Relaxed point defects in ZnO (P63mc)

Each is one defect in a periodic cell, named by the atoms that it adds and removes. Nearby atoms may have rearranged, and its site needn't be the most stable one. Unless it was free, the lattice is the bulk crystal's, which may come from another functional.

One interstitial H atom (HO36Zn36, charge +1), loosely relaxed in r2SCAN:
73
Lattice="9.706 0 0 4.853 8.4057 0 0 0 10.4218" pbc="T T T"
H 10.784 2.507 1.617
O 9.978 2.03 1.88
O 3.201 1.854 1.971
O 6.488 1.878 1.964
O 11.29 4.635 1.973
O 4.824 4.651 1.968
O 8.04 4.681 1.96
O 6.456 7.427 1.959
O 9.717 7.473 1.974
O 12.96 7.47 1.963
Zn 4.842 0.941 2.585
Zn 3.224 3.727 2.618
Zn 6.436 3.743 2.613
Zn 4.847 6.5 2.613
Zn 8.094 6.542 2.595
Zn 11.325 6.513 2.586
Zn 1.726 0.774 2.717
Zn 7.921 0.829 2.671
Zn 9.609 3.907 2.73
O 1.633 0.922 4.635
O 4.876 0.946 4.556
O 8.127 0.954 4.572
O 3.234 3.735 4.58
O 6.477 3.744 4.579
O 9.701 3.754 4.646
O 4.864 6.538 4.579
O 8.101 6.545 4.57
O 11.345 6.547 4.558
Zn 3.273 1.878 5.228
Zn 6.482 1.885 5.216
Zn 4.852 4.669 5.216
Zn 11.351 4.694 5.233
Zn 9.726 7.484 5.194
Zn 12.961 7.469 5.217
Zn 9.736 1.882 5.251
Zn 8.064 4.698 5.257
Zn 6.482 7.44 5.253
O 3.237 1.865 7.192
O 6.457 1.862 7.18
O 9.692 1.857 7.22
O 4.836 4.66 7.185
O 8.063 4.67 7.214
O 11.321 4.67 7.195
O 6.46 7.449 7.211
O 9.7 7.467 7.169
O 12.928 7.46 7.18
Zn 1.626 0.916 7.784
Zn 4.843 0.919 7.816
Zn 8.057 0.914 7.792
Zn 3.222 3.727 7.824
Zn 6.445 3.725 7.822
Zn 9.696 3.747 7.784
Zn 4.833 6.52 7.82
Zn 8.092 6.539 7.831
Zn 11.305 6.534 7.817
O 1.612 0.923 9.771
O 4.848 0.928 9.792
O 8.048 0.909 9.786
O 3.216 3.725 9.801
O 6.459 3.736 9.794
O 9.692 3.74 9.771
O 4.849 6.527 9.792
O 8.09 6.54 9.801
O 11.316 6.534 9.793
Zn 9.666 1.847 10.216
Zn 3.232 1.85 10.399
Zn 6.449 1.878 10.402
Zn 4.839 4.662 10.413
Zn 8.077 4.671 10.402
Zn 11.307 4.674 10.401
Zn 12.94 7.445 10.401
Zn 6.464 7.465 10.401
Zn 9.705 7.47 10.416

One interstitial H atom (HO36Zn36, charge -1), loosely relaxed in r2SCAN:
73
Lattice="9.706 0 0 4.853 8.4057 0 0 0 10.4218" pbc="T T T"
Zn 9.717 1.738 0.042
Zn 3.261 1.88 0.001
Zn 6.465 1.873 0.004
Zn 4.857 4.658 0.002
Zn 6.359 7.543 0.041
Zn 13.054 7.534 0.032
H 0.008 0.001 0.658
O 3.24 1.866 1.982
O 6.477 1.864 1.984
O 4.857 4.671 1.984
O 8.093 4.669 1.977
O 11.326 4.669 1.976
O 9.709 7.468 1.975
O 9.714 1.95 2.066
O 6.547 7.432 2.065
O 12.879 7.431 2.053
Zn 1.596 0.918 2.579
Zn 4.856 0.923 2.597
Zn 8.123 0.917 2.569
Zn 3.231 3.737 2.596
Zn 6.479 3.736 2.597
Zn 9.708 3.781 2.644
Zn 8.13 6.511 2.641
Zn 11.29 6.514 2.633
Zn 4.858 6.567 2.571
O 1.639 0.945 4.573
O 4.867 0.924 4.577
O 8.1 0.942 4.566
O 3.236 3.75 4.576
O 6.493 3.746 4.577
O 9.717 3.769 4.624
O 4.866 6.541 4.567
O 8.123 6.528 4.621
O 11.312 6.53 4.614
Zn 3.258 1.88 5.191
Zn 6.485 1.874 5.189
Zn 9.723 1.881 5.18
Zn 4.867 4.677 5.187
Zn 6.491 7.478 5.178
Zn 12.949 7.475 5.173
Zn 8.096 4.673 5.268
Zn 11.342 4.677 5.263
Zn 9.72 7.48 5.262
O 6.471 7.465 7.149
O 12.929 7.462 7.145
O 3.257 1.877 7.155
O 6.448 1.873 7.153
O 9.703 1.867 7.152
O 4.85 4.642 7.151
O 8.087 4.665 7.24
O 11.315 4.665 7.236
O 9.699 7.46 7.236
Zn 1.625 0.934 7.764
Zn 4.85 0.937 7.83
Zn 8.073 0.929 7.763
Zn 3.241 3.726 7.83
Zn 6.451 3.722 7.831
Zn 4.844 6.522 7.76
Zn 9.699 3.701 7.864
Zn 8.057 6.544 7.864
Zn 11.338 6.543 7.857
O 1.716 0.99 9.694
O 8.007 0.984 9.693
O 4.854 6.435 9.689
O 4.86 0.928 9.798
O 3.235 3.741 9.797
O 6.477 3.736 9.799
O 9.708 3.674 9.838
O 8.034 6.568 9.838
O 11.373 6.564 9.832
Zn 8.1 4.675 10.419
Zn 11.319 4.673 10.418
Zn 9.706 7.462 10.417

One interstitial Na atom (NaO70Zn70, charge +1), relaxed in r2SCAN:
141
Lattice="9.706 5.6038 -5.2109 3.2353 11.2075 5.2109 11.3237 -2.8019 5.2109" pbc="T T T"
Na 9.708 5.606 -4.332
O 8.086 4.669 -3.282
O 11.328 4.672 -3.281
O 9.709 7.475 -3.281
Zn 6.469 3.736 -2.624
Zn 9.707 3.658 -2.555
Zn 8.021 6.579 -2.555
Zn 11.396 6.58 -2.55
O 6.469 3.735 -0.652
O 1.565 0.904 -0.59
O 9.708 3.743 -0.618
O 16.188 3.732 -0.64
O 12.945 3.754 -0.648
O 8.096 6.536 -0.618
O 11.334 6.544 -0.612
O 14.562 6.542 -0.644
O 9.723 9.334 -0.648
O 12.947 9.34 -0.644
O 11.326 12.154 -0.64
Zn 3.221 1.859 -0.015
Zn 6.459 1.869 -0.019
Zn 9.686 1.86 -0.012
Zn 12.925 1.886 -0.029
Zn 4.848 4.659 -0.019
Zn 8.076 4.663 0.004
Zn 11.333 4.673 0.009
Zn 14.57 4.68 -0.014
Zn 17.803 4.664 -0.008
Zn 6.454 7.458 -0.012
Zn 9.713 7.479 0.009
Zn 12.964 7.485 0.01
Zn 16.177 7.47 -0.006
Zn 8.096 10.251 -0.029
Zn 11.338 10.278 -0.014
Zn 14.558 10.274 -0.006
Zn 12.941 13.085 -0.008
O 12.962 1.893 1.946
O 8.12 10.281 1.946
O 4.856 -0.93 1.961
O 3.255 1.88 1.96
O 6.474 1.869 1.958
O 9.685 1.883 1.956
O 16.175 1.866 1.959
O 1.622 4.672 1.961
O 4.855 4.673 1.958
O 8.081 4.667 1.968
O 11.325 4.676 1.978
O 14.563 4.686 1.96
O 17.772 4.678 1.969
O 6.472 7.447 1.956
O 9.711 7.471 1.978
O 12.948 7.476 1.981
O 16.174 7.476 1.97
O 19.409 7.458 1.966
O 11.339 10.27 1.96
O 14.561 10.27 1.97
O 17.784 10.268 1.968
O 9.703 13.077 1.959
O 12.937 13.053 1.968
O 16.163 13.081 1.966
Zn 11.328 0.991 2.523
Zn 6.522 9.316 2.524
Zn 4.868 0.935 2.594
Zn 8.083 0.937 2.597
Zn 14.556 0.934 2.588
Zn 3.244 3.749 2.594
Zn 6.465 3.733 2.595
Zn 9.702 3.746 2.591
Zn 16.156 3.732 2.593
Zn 12.953 3.754 2.591
Zn 4.853 6.532 2.596
Zn 8.095 6.53 2.591
Zn 11.333 6.544 2.609
Zn 14.563 6.545 2.613
Zn 17.782 6.549 2.602
Zn 21.035 6.54 2.591
Zn 9.727 9.342 2.591
Zn 12.949 9.341 2.612
Zn 16.171 9.337 2.609
Zn 19.399 9.331 2.587
Zn 8.087 12.141 2.588
Zn 11.309 12.126 2.593
Zn 14.562 12.126 2.602
Zn 17.78 12.135 2.587
Zn 16.182 14.948 2.591
O 11.329 1.109 4.509
O 6.625 9.257 4.509
O 20.88 12.055 4.504
O 9.755 -1.895 4.628
O 8.093 0.925 4.576
O 14.549 0.921 4.566
O 6.463 3.731 4.57
O 16.168 3.724 4.568
O 9.697 3.762 4.564
O 12.968 3.779 4.565
O 4.848 6.546 4.576
O 8.106 6.517 4.564
O 11.339 6.547 4.589
O 17.789 6.523 4.582
O 14.571 6.556 4.593
O 9.756 9.341 4.565
O 12.962 9.341 4.593
O 16.169 9.336 4.589
O 19.379 9.31 4.562
O 3.237 9.396 4.627
O 8.072 12.139 4.566
O 11.309 12.14 4.568
O 14.544 12.144 4.582
O 17.752 12.128 4.562
Zn 11.325 -0.679 5.071
Zn 5.073 10.147 5.071
Zn 22.429 12.948 5.069
Zn 9.665 1.92 5.207
Zn 12.99 1.934 5.202
Zn 8.075 4.662 5.204
Zn 11.326 4.67 5.18
Zn 14.579 4.694 5.217
Zn 6.495 7.41 5.207
Zn 9.707 7.474 5.18
Zn 12.952 7.478 5.225
Zn 16.187 7.477 5.225
Zn 20.995 10.205 5.199
Zn 8.17 10.283 5.202
Zn 11.355 10.279 5.218
Zn 14.569 10.28 5.225
Zn 17.786 10.269 5.207
Zn 19.336 13.08 5.199
O 11.315 4.64 7.157
O 14.561 4.682 7.199
O 9.675 7.48 7.157
O 12.93 7.466 7.221
O 16.192 7.465 7.219
O 11.335 10.27 7.199
O 14.56 10.292 7.219
O 17.784 10.268 7.189
Zn 11.275 6.51 7.726
Zn 12.939 3.738 7.802
Zn 14.56 6.541 7.831
Zn 9.707 9.337 7.802
Zn 12.944 9.34 7.832
Zn 16.176 9.34 7.827

One interstitial Li atom (LiO70Zn70, charge +1), relaxed in r2SCAN:
141
Lattice="9.706 5.6038 -5.2109 3.2353 11.2075 5.2109 11.3237 -2.8019 5.2109" pbc="T T T"
Li 9.701 5.601 -4.011
O 8.168 4.716 -3.287
O 11.245 4.718 -3.287
O 9.708 7.38 -3.287
Zn 6.512 3.76 -2.638
Zn 9.707 3.628 -2.53
Zn 7.995 6.592 -2.531
Zn 11.419 6.593 -2.532
O 6.485 3.745 -0.663
O 12.928 3.755 -0.659
O 9.716 9.319 -0.659
O 1.585 0.915 -0.596
O 9.707 3.735 -0.597
O 16.178 3.739 -0.634
O 8.088 6.539 -0.597
O 11.338 6.546 -0.597
O 14.562 6.542 -0.638
O 12.947 9.34 -0.639
O 11.327 12.142 -0.634
Zn 3.235 1.868 -0.018
Zn 6.468 1.878 -0.018
Zn 9.694 1.851 0.014
Zn 12.931 1.888 -0.021
Zn 4.86 4.663 -0.018
Zn 8.08 4.665 0.024
Zn 11.33 4.674 0.023
Zn 14.554 4.676 -0.013
Zn 17.796 4.668 -0.007
Zn 6.45 7.47 0.014
Zn 9.713 7.475 0.023
Zn 12.969 7.488 0.025
Zn 16.179 7.472 0
Zn 8.101 10.255 -0.021
Zn 11.327 10.267 -0.013
Zn 14.56 10.275 0
Zn 12.941 13.078 -0.007
O 4.829 -0.927 1.97
O 3.265 1.886 1.96
O 6.48 1.874 1.96
O 9.699 1.875 1.981
O 12.962 1.886 1.958
O 16.202 1.873 1.965
O 1.611 4.647 1.97
O 4.862 4.676 1.96
O 8.085 4.669 1.987
O 11.323 4.675 1.99
O 14.552 4.682 1.963
O 17.763 4.685 1.972
O 19.42 7.443 1.976
O 6.472 7.464 1.98
O 9.71 7.47 1.99
O 12.947 7.476 1.993
O 16.171 7.477 1.977
O 8.113 10.284 1.958
O 11.33 10.263 1.963
O 14.56 10.267 1.976
O 17.79 10.272 1.98
O 12.938 13.042 1.972
O 9.722 13.096 1.965
O 16.155 13.097 1.976
Zn 4.877 0.939 2.599
Zn 8.085 0.937 2.605
Zn 14.574 0.941 2.589
Zn 11.336 0.97 2.562
Zn 6.468 3.735 2.606
Zn 9.705 3.741 2.608
Zn 12.946 3.747 2.607
Zn 16.147 3.738 2.602
Zn 3.251 3.755 2.599
Zn 4.853 6.535 2.605
Zn 8.092 6.535 2.608
Zn 11.332 6.543 2.62
Zn 14.562 6.541 2.619
Zn 21.033 6.49 2.578
Zn 17.779 6.555 2.61
Zn 6.507 9.334 2.562
Zn 9.717 9.339 2.607
Zn 12.945 9.342 2.619
Zn 16.175 9.339 2.614
Zn 19.405 9.323 2.595
Zn 11.31 12.116 2.602
Zn 14.566 12.12 2.61
Zn 17.776 12.144 2.595
Zn 8.102 12.152 2.589
Zn 16.137 14.97 2.578
O 11.331 1.028 4.548
O 6.555 9.299 4.548
O 20.947 12.094 4.542
O 9.743 -1.888 4.626
O 8.093 0.929 4.583
O 14.559 0.93 4.568
O 6.466 3.733 4.58
O 9.702 3.75 4.582
O 16.172 3.732 4.577
O 12.958 3.759 4.581
O 4.851 6.544 4.583
O 8.099 6.527 4.582
O 11.336 6.545 4.597
O 14.568 6.547 4.599
O 17.792 6.529 4.588
O 9.734 9.342 4.581
O 12.953 9.343 4.599
O 16.174 9.339 4.594
O 19.396 9.319 4.573
O 3.237 9.382 4.626
O 8.085 12.144 4.568
O 11.318 12.14 4.577
O 14.55 12.144 4.588
O 17.768 12.138 4.573
Zn 11.329 -0.792 5.101
Zn 4.978 10.207 5.101
Zn 22.522 13.003 5.098
Zn 9.686 1.898 5.213
Zn 12.973 1.905 5.206
Zn 8.081 4.665 5.213
Zn 11.327 4.671 5.198
Zn 14.57 4.683 5.225
Zn 6.486 7.439 5.213
Zn 9.708 7.474 5.198
Zn 12.95 7.477 5.23
Zn 16.184 7.477 5.226
Zn 21.012 10.23 5.2
Zn 8.136 10.283 5.206
Zn 11.34 10.276 5.225
Zn 14.567 10.278 5.226
Zn 17.794 10.273 5.21
Zn 19.366 13.082 5.2
O 11.317 4.647 7.176
O 14.554 4.672 7.206
O 9.682 7.479 7.176
O 12.933 7.468 7.22
O 16.184 7.468 7.216
O 11.322 10.27 7.206
O 14.559 10.284 7.216
O 17.793 10.274 7.192
Zn 12.933 3.72 7.808
Zn 11.288 6.518 7.763
Zn 14.558 6.536 7.829
Zn 9.688 9.341 7.809
Zn 12.939 9.341 7.829
Zn 16.18 9.342 7.82

One interstitial B atom (BO36Zn36, charge +3), loosely relaxed in r2SCAN:
73
Lattice="9.706 0 0 4.853 8.4057 0 0 0 10.4218" pbc="T T T"
O 9.706 1.39 1.923
O 3.287 1.893 1.908
O 6.419 1.891 1.909
O 4.852 4.611 1.908
O 6.059 7.708 1.923
O 13.345 7.703 1.926
B 4.851 8.403 1.862
O 8.072 4.653 1.966
O 11.338 4.655 1.968
O 9.705 7.478 1.969
Zn 4.85 0.944 2.61
Zn 3.253 3.72 2.611
Zn 6.447 3.719 2.61
Zn 9.704 3.868 2.635
Zn 8.209 6.456 2.638
Zn 11.2 6.458 2.64
Zn 1.895 1.086 2.83
Zn 7.805 1.079 2.834
Zn 4.842 6.217 2.836
O 9.711 3.723 4.542
O 8.079 6.547 4.543
O 11.345 6.549 4.542
O 4.861 0.933 4.565
O 3.241 3.742 4.567
O 6.477 3.739 4.565
O 1.637 0.945 4.683
O 8.084 0.945 4.681
O 4.86 6.528 4.682
Zn 8.085 4.667 5.24
Zn 11.341 4.669 5.239
Zn 9.714 7.486 5.239
Zn 3.296 1.903 5.282
Zn 6.43 1.902 5.284
Zn 9.715 1.892 5.279
Zn 4.863 4.618 5.285
Zn 6.495 7.468 5.281
Zn 12.934 7.468 5.28
O 3.245 1.872 7.215
O 6.45 1.87 7.219
O 9.702 1.88 7.227
O 4.847 4.646 7.219
O 8.091 4.668 7.19
O 11.313 4.669 7.188
O 6.483 7.457 7.228
O 9.702 7.462 7.187
O 12.921 7.457 7.227
Zn 1.627 0.936 7.776
Zn 4.844 0.918 7.828
Zn 8.069 0.934 7.777
Zn 3.217 3.733 7.828
Zn 6.475 3.734 7.828
Zn 9.702 3.751 7.826
Zn 4.847 6.516 7.777
Zn 8.106 6.521 7.825
Zn 11.297 6.522 7.824
O 1.634 0.939 9.769
O 4.861 0.924 9.793
O 8.093 0.939 9.769
O 3.234 3.744 9.792
O 6.483 3.74 9.793
O 9.714 3.75 9.828
O 4.864 6.536 9.77
O 8.109 6.531 9.828
O 11.322 6.533 9.826
Zn 9.719 1.881 10.226
Zn 6.494 7.469 10.226
Zn 12.94 7.467 10.226
Zn 3.256 1.878 10.344
Zn 6.472 1.872 10.347
Zn 4.859 4.665 10.346
Zn 8.079 4.66 10.389
Zn 11.348 4.664 10.392
Zn 9.718 7.49 10.393

One interstitial Mg atom (MgO70Zn70, charge +2), loosely relaxed in r2SCAN:
141
Lattice="9.706 5.6038 -5.2109 3.2353 11.2075 5.2109 11.3237 -2.8019 5.2109" pbc="T T T"
O 8.215 4.746 -3.12
O 11.204 4.741 -3.128
O 9.711 7.331 -3.127
Zn 11.611 6.693 -2.812
Zn 6.502 3.757 -2.612
Mg 9.707 5.61 -1.743
O 16.138 3.735 -0.662
O 9.704 3.849 -0.739
O 8.184 6.485 -0.738
O 11.227 6.482 -0.737
O 11.306 12.112 -0.66
O 1.635 0.938 -0.564
O 6.454 3.728 -0.645
O 12.945 3.723 -0.631
O 14.528 6.539 -0.649
O 12.927 9.312 -0.649
O 9.699 9.351 -0.63
O 12.942 14.918 -0.55
O 19.39 3.751 -0.547
Zn 3.304 1.906 -0.12
Zn 17.721 4.724 -0.109
Zn 12.955 12.991 -0.106
Zn 6.483 1.855 -0.018
Zn 9.721 1.914 -0.026
Zn 12.951 1.855 0.012
Zn 4.846 4.688 -0.017
Zn 14.556 4.68 0.003
Zn 12.9 7.448 -0.029
Zn 6.518 7.462 -0.027
Zn 16.143 7.482 0.01
Zn 14.551 10.24 0.01
Zn 8.084 10.288 0.013
Zn 11.333 10.269 0.004
Zn 7.987 4.617 0.097
Zn 11.416 4.619 0.11
Zn 9.709 7.58 0.112
O 9.736 1.906 1.945
O 3.434 1.982 1.877
O 17.6 4.796 1.889
O 12.9 7.449 1.94
O 6.517 7.479 1.944
O 12.953 12.849 1.89
O 4.808 -0.922 1.969
O 6.524 1.893 1.95
O 12.936 1.873 1.988
O 16.217 1.891 1.971
O 1.606 4.626 1.969
O 4.9 4.704 1.951
O 8.097 4.677 2.013
O 11.31 4.675 2.025
O 14.493 4.687 1.973
O 19.418 7.441 1.997
O 9.704 7.459 2.026
O 16.123 7.493 1.979
O 11.305 10.211 1.974
O 14.549 10.219 1.978
O 8.09 10.268 1.988
O 17.791 10.269 2.008
O 9.746 13.102 1.972
O 16.156 13.093 1.998
Zn 19.135 3.907 2.398
Zn 12.94 14.62 2.411
Zn 4.956 0.931 2.595
Zn 11.322 0.934 2.618
Zn 8.13 0.959 2.58
Zn 14.579 0.955 2.569
Zn 6.465 3.734 2.634
Zn 16.082 3.746 2.607
Zn 3.283 3.824 2.595
Zn 14.522 6.548 2.622
Zn 21.031 6.501 2.613
Zn 4.894 6.562 2.58
Zn 17.743 6.63 2.629
Zn 6.47 9.338 2.617
Zn 12.932 9.303 2.622
Zn 16.177 9.341 2.64
Zn 19.414 9.328 2.621
Zn 8.117 12.149 2.569
Zn 11.285 12.057 2.606
Zn 14.613 12.053 2.628
Zn 17.788 12.143 2.622
Zn 16.146 14.958 2.612
Zn 9.703 3.735 2.663
Zn 12.927 3.72 2.656
Zn 8.085 6.538 2.664
Zn 11.326 6.538 2.672
Zn 9.686 9.336 2.657
O 14.561 0.974 4.545
O 8.125 12.122 4.545
O 11.305 0.914 4.61
O 8.071 0.988 4.555
O 6.474 3.738 4.593
O 9.715 3.743 4.623
O 12.948 3.739 4.622
O 16.208 3.755 4.574
O 4.891 6.497 4.556
O 8.101 6.537 4.623
O 11.344 6.548 4.631
O 14.556 6.542 4.599
O 17.802 6.531 4.594
O 6.448 9.329 4.609
O 9.713 9.343 4.623
O 12.943 9.337 4.598
O 16.172 9.338 4.617
O 19.411 9.344 4.6
O 17.798 12.137 4.6
O 11.356 12.16 4.574
O 14.555 12.152 4.594
O 21.053 12.156 4.631
Zn 11.327 -0.939 5.234
Zn 9.694 1.875 5.23
Zn 12.931 1.859 5.201
Zn 8.086 4.665 5.245
Zn 11.331 4.682 5.246
Zn 14.575 4.679 5.225
Zn 6.474 7.453 5.231
Zn 9.721 7.47 5.246
Zn 16.172 7.466 5.24
Zn 4.853 10.269 5.235
Zn 8.076 10.268 5.201
Zn 11.339 10.284 5.226
Zn 14.552 10.273 5.241
Zn 17.794 10.272 5.229
Zn 21.038 10.269 5.197
Zn 19.41 13.087 5.197
Zn 22.657 13.082 5.249
Zn 12.959 7.484 5.273
O 11.317 4.673 7.22
O 14.566 4.667 7.211
O 9.705 7.464 7.22
O 16.171 7.469 7.226
O 11.324 10.282 7.212
O 14.554 10.271 7.227
O 17.798 10.276 7.214
O 12.951 7.479 7.251
Zn 12.932 3.713 7.784
Zn 9.681 9.342 7.783
Zn 16.179 9.34 7.841
Zn 11.327 6.54 7.853
Zn 14.561 6.529 7.864
Zn 12.935 9.347 7.865

One interstitial F atom (FO36Zn36, charge +1), loosely relaxed in r2SCAN:
73
Lattice="9.706 0 0 4.853 8.4057 0 0 0 10.4218" pbc="T T T"
Zn 4.861 4.673 0.001
O 9.821 2.423 1.482
O 3.241 1.896 1.966
O 6.466 1.894 1.964
O 4.854 4.672 1.974
O 8.059 4.705 1.958
O 11.353 4.712 1.954
O 6.493 7.433 1.962
O 12.911 7.426 1.967
O 9.703 7.501 1.981
F 9.663 1.163 2.434
Zn 4.848 0.965 2.593
Zn 3.235 3.762 2.605
Zn 6.466 3.759 2.609
Zn 4.85 6.535 2.591
Zn 8.109 6.531 2.614
Zn 11.291 6.529 2.612
Zn 9.703 3.974 2.66
Zn 1.968 0.736 2.766
Zn 7.694 0.711 2.793
O 4.854 0.946 4.565
O 3.237 3.743 4.575
O 6.472 3.74 4.578
O 9.706 3.725 4.571
O 8.096 6.543 4.582
O 11.313 6.544 4.579
O 4.85 6.55 4.566
O 1.656 0.922 4.661
O 8.041 0.917 4.674
Zn 9.704 1.85 5.203
Zn 4.857 4.683 5.204
Zn 8.08 4.676 5.213
Zn 11.337 4.677 5.209
Zn 9.707 7.49 5.226
Zn 3.274 1.904 5.26
Zn 6.43 1.906 5.27
Zn 6.467 7.428 5.254
Zn 12.942 7.424 5.262
O 3.255 1.887 7.21
O 6.448 1.883 7.22
O 9.706 1.869 7.193
O 4.851 4.676 7.174
O 8.076 4.676 7.176
O 11.331 4.676 7.172
O 6.465 7.445 7.205
O 12.934 7.446 7.213
O 9.699 7.481 7.191
Zn 9.704 3.766 7.745
Zn 1.649 0.914 7.751
Zn 8.058 0.917 7.758
Zn 3.24 3.755 7.824
Zn 6.459 3.753 7.826
Zn 4.846 6.526 7.84
Zn 8.093 6.535 7.827
Zn 11.3 6.532 7.825
Zn 4.847 0.929 7.851
O 1.66 0.906 9.731
O 8.071 0.915 9.746
O 9.72 3.796 9.736
O 4.858 0.951 9.819
O 3.242 3.744 9.793
O 6.481 3.747 9.796
O 4.858 6.543 9.81
O 8.104 6.546 9.793
O 11.32 6.553 9.791
Zn 9.719 1.862 10.026
Zn 3.224 1.881 10.403
Zn 6.492 1.884 10.4
Zn 8.092 4.685 10.406
Zn 11.349 4.692 10.401
Zn 6.486 7.471 10.407
Zn 9.712 7.485 10.418
Zn 12.943 7.471 10.41

One interstitial S atom (O36SZn36, charge -2), loosely relaxed in r2SCAN:
73
Lattice="9.706 0 0 4.853 8.4057 0 0 0 10.4218" pbc="T T T"
S 9.595 0.138 0.959
O 3.211 1.848 1.959
O 6.518 1.837 1.964
O 4.857 4.69 1.961
O 8.13 4.656 1.952
O 11.305 4.671 1.954
O 9.727 7.44 1.951
Zn 4.858 0.91 2.522
Zn 3.222 3.736 2.545
Zn 6.493 3.736 2.528
Zn 1.617 0.911 2.726
Zn 4.88 6.547 2.707
Zn 8.23 6.451 2.736
O 6.616 7.382 2.656
Zn 8.112 0.919 2.759
Zn 9.718 3.86 2.765
Zn 11.215 6.459 2.75
O 9.732 2.006 2.935
O 12.842 7.371 2.853
O 4.86 0.9 4.491
O 3.233 3.746 4.517
O 6.501 3.749 4.497
O 8.211 6.472 4.722
O 1.736 0.946 4.803
O 9.709 3.905 4.775
O 4.892 6.436 4.773
O 11.184 6.458 4.752
O 8.024 0.958 4.863
Zn 9.742 1.94 5.022
Zn 6.538 7.426 5.021
Zn 12.898 7.399 4.997
Zn 6.392 1.915 5.137
Zn 3.338 1.911 5.18
Zn 4.874 4.575 5.194
Zn 11.389 4.639 5.331
Zn 8.036 4.654 5.329
Zn 9.702 7.528 5.331
O 3.341 1.928 7.13
O 6.346 1.937 7.087
O 9.728 1.921 7.083
O 4.857 4.556 7.144
O 6.514 7.431 7.077
O 12.899 7.412 7.066
Zn 8.038 0.95 7.334
O 8.044 4.664 7.299
O 11.365 4.651 7.3
O 9.691 7.507 7.304
Zn 1.673 0.938 7.431
Zn 4.858 6.487 7.475
Zn 9.7 3.736 7.75
Zn 11.327 6.545 7.78
Zn 8.058 6.55 7.823
Zn 4.861 0.975 7.896
Zn 3.269 3.714 7.898
Zn 6.442 3.701 7.898
O 7.902 1.042 9.289
O 1.786 1.01 9.389
O 4.866 6.383 9.434
O 9.709 3.74 9.761
O 8.04 6.572 9.826
O 11.343 6.557 9.79
O 4.86 0.943 9.86
Zn 9.689 1.801 9.893
O 3.241 3.74 9.861
O 6.475 3.732 9.861
Zn 13.004 7.552 9.969
Zn 6.366 7.552 10.111
Zn 3.189 1.844 10.407
Zn 6.548 1.827 10.406
Zn 4.859 4.728 10.41
Zn 8.104 4.683 10.411
Zn 11.317 4.682 10.412
Zn 9.704 7.468 10.413

One interstitial S atom (O36SZn36), relaxed in r2SCAN:
73
Lattice="9.706 0 0 4.853 8.4057 0 0 0 10.4218" pbc="T T T"
Zn 9.634 1.808 0.045
Zn 4.836 4.746 0.026
Zn 6.427 7.478 0.041
O 12.543 6.713 1.312
S 13.618 7.849 1.803
O 3.285 1.93 1.964
O 6.454 1.948 1.966
O 9.772 1.923 2.03
O 11.281 4.552 1.96
O 4.921 4.725 2.009
O 8.118 4.681 1.975
O 6.753 7.522 2
O 9.788 7.519 1.952
Zn 1.691 0.978 2.597
Zn 4.861 0.966 2.573
Zn 9.688 3.735 2.647
Zn 3.273 3.798 2.559
Zn 6.5 3.78 2.615
Zn 11.196 6.382 2.641
Zn 8.258 6.52 2.618
Zn 8.031 1.253 2.809
Zn 5.293 6.451 2.819
O 3.286 3.765 4.544
O 1.669 0.968 4.579
O 4.885 0.983 4.552
O 6.521 3.768 4.586
O 9.728 3.771 4.611
O 8.172 6.544 4.587
O 11.398 6.567 4.561
O 8.11 1.028 4.732
O 4.989 6.53 4.735
Zn 13.041 7.51 5.149
Zn 3.274 1.913 5.218
Zn 11.377 4.668 5.18
Zn 9.767 7.535 5.174
Zn 6.445 1.932 5.272
Zn 9.801 1.915 5.255
Zn 4.889 4.635 5.256
Zn 8.122 4.695 5.262
Zn 6.613 7.542 5.26
O 11.329 4.618 7.131
O 9.675 7.52 7.123
O 3.238 1.885 7.189
O 6.439 1.913 7.217
O 9.746 1.881 7.205
O 4.861 4.641 7.204
O 8.094 4.681 7.224
O 6.527 7.518 7.204
O 12.946 7.47 7.152
Zn 11.27 6.507 7.606
Zn 8.09 0.978 7.695
Zn 4.915 6.533 7.694
Zn 4.843 0.946 7.836
Zn 3.237 3.743 7.844
Zn 9.714 3.738 7.85
Zn 8.113 6.553 7.85
Zn 1.635 0.956 7.879
Zn 6.477 3.764 7.892
O 11.138 6.452 9.543
O 8.033 0.947 9.663
O 4.888 6.536 9.653
O 4.84 0.947 9.801
O 1.599 0.95 9.84
O 9.682 3.686 9.808
O 3.236 3.773 9.809
O 6.453 3.762 9.849
O 8.061 6.55 9.807
Zn 12.828 7.396 9.841
Zn 3.223 1.897 10.418
Zn 6.474 1.875 10.407
Zn 8.102 4.682 10.413
Zn 11.292 4.685 10.408
Zn 9.7 7.475 10.4
